Relaxed surfaces of Ba3Mn2As2Te2 (I4/mmm)

Miller indices refer to the conventional cell with roughly a = 4.2 Å, c = 30.7 Å. A slab's termination, or an adsorbate's site, needn't be the most stable one. Unless it was free, the lattice is the bulk crystal's, which may come from another functional.

A (001) slab (4 As, 6 Ba, 4 Mn and 4 Te atoms), relaxed in r2SCAN with the first 8 atoms held:
18
Lattice="5.9452 0 0 0 5.9452 0 0 0 31.014" pbc="T T F"
Ba 2.973 0 14.283
Ba 0 2.973 14.283
As 0 0 16.166
As 2.973 2.973 16.166
Mn 1.486 1.486 17.63
Mn 4.459 1.486 17.63
Mn 1.486 4.459 17.63
Mn 4.459 4.459 17.63
Te 0 0 8.24
Ba 2.973 0 9.979
Ba 0 2.973 9.977
Te 2.973 2.973 11.833
Te 0 0 12.352
As 0 2.973 18.999
As 2.973 0 19.191
Ba 0 0 20.916
Ba 2.973 2.973 20.929
Te 0 2.973 22.707

A (107) slab (8 As, 12 Ba, 8 Mn and 8 Te atoms), relaxed in r2SCAN:
36
Lattice="4.2039 0 0 -2.1019 21.165 0 0 0 26.3766" pbc="T T F"
Mn 2.102 5.295 8.115
As 2.102 2.775 8.377
Te 0 18.285 8.595
Ba 0 0.062 8.719
Te 0 12.356 8.67
As 0 6.48 8.786
Ba 2.102 15.376 8.777
Ba 2.102 9.466 8.885
Mn 0 3.9 9.335
Mn 2.102 2.537 10.913
As 2.102 0.019 11.428
Ba 2.102 18.385 11.618
Ba 2.102 6.342 11.665
Te 0 9.405 11.702
Ba 2.102 12.446 11.666
Te 0 15.382 11.651
As 0 3.595 11.926
Mn 0 1.1 12.435
Mn 0 20.769 13.945
As 0 18.275 14.454
Te 0 6.49 14.727
Ba 2.102 9.431 14.715
Te 0 12.468 14.678
Ba 2.102 15.533 14.714
Ba 2.102 3.486 14.76
As 0 0.685 14.953
Mn 2.102 19.332 15.467
Mn 0 17.97 17.045
Ba 2.102 12.411 17.494
Ba 2.102 6.498 17.6
As 0 15.39 17.594
Ba 2.102 0.646 17.66
Te 0 9.515 17.709
Te 0 3.587 17.783
As 2.102 19.096 18.003
Mn 2.102 16.576 18.264

A (001) slab (2 As, 3 Ba, 2 Mn and 2 Te atoms, net moment 0.8 μB), relaxed in r2SCAN with the first 3 atoms held:
9
Lattice="4.2039 0 0 0 4.2039 0 0 0 29.1308" pbc="T T F"
Ba 0 0 12.711
Te 2.102 2.102 14.848
Ba 0 0 16.971
As 0 0 8.252
Mn 2.102 0 9.501
Mn 0 2.102 9.502
As 2.102 2.102 10.951
Te 2.102 2.102 19.261
Ba 0 0 21.145

A (105) slab (6 As, 9 Ba, 6 Mn and 6 Te atoms), relaxed in r2SCAN:
27
Lattice="4.2039 0 0 -2.1019 18.4911 0 0 0 26.1111" pbc="T T F"
As 0 17.003 7.898
Mn 2.102 18.071 8.62
Ba 2.102 14.508 8.694
Te 0 11.69 9.153
Ba 2.102 8.965 9.747
Te 0 6.038 10.058
Mn 0 17.488 10.376
Ba 2.102 3.244 10.636
As 0 0.334 11.071
As 0 15.112 11.435
Mn 2.102 16.418 12.135
Ba 2.102 12.458 12.156
Te 0 9.471 12.645
Ba 2.102 6.544 13.057
Te 0 3.618 13.469
Ba 2.102 0.632 13.957
Mn 0 15.162 13.979
As 2.102 16.468 14.679
As 0 12.755 15.043
Ba 2.102 9.845 15.477
Mn 2.102 14.092 15.738
Te 0 7.051 16.056
Ba 2.102 4.125 16.367
Te 0 1.399 16.961
Ba 0 17.072 17.42
Mn 0 13.51 17.494
As 2.102 14.578 18.216

A (109) slab (16 As, 24 Ba, 16 Mn and 16 Te atoms), relaxed in r2SCAN with the first 26 atoms held:
72
Lattice="8.4077 0 0 -2.1019 24.2762 0 0 0 26.3383" pbc="T T F"
Te 0 10.865 11.208
Te 4.204 10.865 11.208
Mn 0 19.216 11.53
Mn 4.204 19.216 11.53
Ba 2.102 13.842 11.556
Ba 6.306 13.842 11.556
As 0 16.661 11.707
As 4.204 16.661 11.707
As 2.102 20.133 12.671
As 6.306 20.133 12.671
Mn 2.102 17.578 12.847
Mn 6.306 17.578 12.847
Ba 0 22.951 12.821
Ba 4.204 22.951 12.821
Te 0 1.653 13.169
Te 4.204 1.653 13.169
Ba 2.102 4.621 13.506
Ba 6.306 4.621 13.506
Te 0 7.589 13.843
Te 4.204 7.589 13.843
Ba 2.102 10.566 14.191
Ba 6.306 10.566 14.191
Mn 0 15.94 14.165
Mn 4.204 15.94 14.165
As 0 13.385 14.341
As 4.204 13.385 14.341
Te 0.016 8.773 7.863
Ba 1.998 11.54 8.441
Ba 6.41 11.535 8.444
Te 0.002 14.294 8.53
Te 4.203 14.258 8.523
Ba 2.111 17.145 9.061
Ba 6.298 17.147 9.058
As 0.002 19.822 9.058
As 4.203 19.825 9.058
Mn -0.001 22.344 9.103
Mn 4.207 22.346 9.104
As 2.103 23.428 9.91
As 6.307 23.436 9.908
Mn 2.102 20.815 10.158
Mn 6.307 20.814 10.165
Ba 2.12 1.982 10.33
Ba 6.298 1.978 10.329
Te 4.216 4.898 10.448
Te 0.008 4.771 10.541
Ba 1.98 7.651 10.667
Ba 6.444 7.655 10.663
As 2.103 16.797 15.239
Mn 2.1 14.244 15.443
As 6.304 16.94 15.381
Mn 6.308 14.307 15.473
Ba 0.109 19.939 15.571
Ba 4.093 19.94 15.571
Te 2.101 22.839 15.779
Te 6.304 22.719 15.867
Ba 2.091 1.349 16.049
Ba 6.315 1.348 16.049
Te -0.003 4.285 16.501
Te 4.201 4.264 16.514
Ba 2.11 7.141 16.65
Ba 6.296 7.145 16.65
Mn -0.007 12.595 16.815
Mn 4.211 12.592 16.821
As -0.005 9.993 17.068
As 4.209 9.996 17.086
Ba 0.094 16.136 17.84
Ba 4.109 16.138 17.843
Mn 2.099 11.043 17.887
Mn 6.308 11.067 17.899
As 2.102 13.551 17.913
As 6.306 13.581 17.921
Te 2.099 18.875 18.361
